Relaxed surfaces of CuAlTeSe (I212121)

Miller indices refer to the conventional cell with roughly a = 5.8 Å, b = 5.8 Å, c = 11.6 Å. A slab's termination, or an adsorbate's site, needn't be the most stable one. Unless it was free, the lattice is the bulk crystal's, which may come from another functional.

A (011) slab (6 Al, 6 Cu, 6 Se and 6 Te atoms), relaxed in r2SCAN+rVV10 with the first 10 atoms held:
24
Lattice="5.8061 0 0 2.903 6.4209 0 0 0 29.0666" pbc="T T F"
Cu 2.903 5.92 11.579
Se 4.355 1.324 12.309
Al 5.806 3.153 12.981
Te 4.295 5.179 13.582
Al 2.903 0.785 14.182
Se 1.452 2.614 14.854
Cu 2.903 4.439 15.584
Te 4.414 0.071 16.171
Cu 5.806 2.124 16.758
Se 4.355 3.949 17.488
Se 7.276 5.23 7.341
Te 4.235 2.665 8.084
Al 5.352 0.443 8.644
Al 5.763 4.556 9.002
Se 1.564 0.067 9.823
Cu 3.135 1.908 10.261
Te 7.318 3.83 10.986
Al 5.783 5.775 18.145
Te 1.438 1.457 18.771
Al 3.058 3.426 19.501
Se 7.362 5.334 19.935
Cu 5.343 1.255 20.382
Cu 5.788 3.927 20.832
Te 3.945 2.728 21.833

A (012) slab (10 Al, 10 Cu, 10 Se and 10 Te atoms), relaxed in r2SCAN+rVV10:
40
Lattice="5.8061 0 0 0 16.3112 0 0 0 22.6061" pbc="T T F"
Te 4.418 2.113 6.941
Se 4.414 6.265 6.94
Te 4.3 10.218 6.901
Se 4.334 14.539 7.373
Cu 5.522 8.183 7.805
Cu 5.212 12.374 7.778
Al 5.231 4.379 7.936
Al 5.273 0.164 8.423
Cu 3.272 6.078 9.023
Al 3.079 10.098 9.111
Se 1.673 8.098 9.176
Al 2.86 14.245 9.21
Se 1.675 0.073 9.309
Cu 3.301 1.932 9.256
Te 1.618 4.044 9.3
Te 1.386 12.145 9.324
Cu 5.803 0.171 11.045
Al 0.238 8.233 11.087
Se 4.456 10.106 11.207
Te 4.468 6.145 11.303
Te 4.436 14.3 11.303
Se 4.456 2.183 11.4
Al 0.238 4.056 11.52
Cu 5.803 12.119 11.561
Te 1.386 0.144 13.282
Te 1.618 8.245 13.306
Cu 3.301 10.358 13.35
Se 1.675 12.217 13.297
Se 1.673 4.192 13.43
Al 2.86 14.355 13.396
Al 3.079 2.191 13.495
Cu 3.272 6.212 13.583
Al 5.273 12.126 14.183
Al 5.231 7.91 14.67
Cu 5.522 4.107 14.801
Cu 5.212 16.226 14.828
Se 4.334 14.061 15.233
Te 4.3 2.072 15.705
Se 4.414 6.025 15.666
Te 4.418 10.176 15.665

A (110) slab (6 Al, 6 Cu, 6 Se and 6 Te atoms), relaxed in r2SCAN+rVV10 with the first 8 atoms held:
24
Lattice="7.0467 0 0 -2.2625 6.6736 0 0 0 24.584" pbc="T T F"
Se 0.608 0.848 11.236
Al 2.873 1.729 11.253
Se 2.98 4.157 11.271
Cu 5.241 5.083 11.253
Te 4.146 0.868 13.348
Cu -0.457 1.59 13.306
Te -0.558 4.136 13.264
Al 1.911 4.944 13.306
Se 2.891 4.192 6.857
Se 0.455 0.832 7.223
Cu 2.505 2.045 7.701
Al 4.71 5.237 7.817
Cu 2.217 4.889 9.033
Te 4.118 0.788 9.174
Al -0.488 1.688 9.233
Te -0.399 4.276 9.213
Se 0.696 0.858 15.328
Se 3.05 4.143 15.272
Al 5.29 5.122 15.391
Cu 3.253 1.646 15.636
Al 5.937 1.783 16.6
Cu 1.555 5.231 16.73
Te -0.619 4.168 17.511
Te 4.04 0.757 17.882

A (101) slab (6 Al, 6 Cu, 6 Se and 6 Te atoms), relaxed in r2SCAN+rVV10 with the first 10 atoms held:
24
Lattice="5.8064 0 0 -2.9032 6.4208 0 0 0 29.263" pbc="T T F"
Cu -1.452 3.951 11.775
Te 2.903 1.925 12.309
Al 1.452 6.292 12.962
Se 0.025 4.452 13.657
Al 1.452 2.612 14.351
Te 0 0.558 15.005
Cu -1.452 4.953 15.538
Se 2.878 3.139 16.246
Cu 4.355 1.326 16.954
Te 0 5.721 17.488
Te 2.844 4.596 7.017
Se 2.842 0.603 8.409
Al 3.821 2.733 8.395
Al 1.494 5.327 9.09
Te 0.061 3.221 9.848
Cu 1.469 1.135 10.337
Se 2.872 5.766 11.065
Al 1.503 3.714 18.167
Se 0.08 1.826 18.763
Al 1.507 0.018 19.59
Te 3.031 4.281 20.231
Cu 4.093 1.839 20.266
Cu 1.24 5.74 20.989
Se 2.516 0.734 21.599
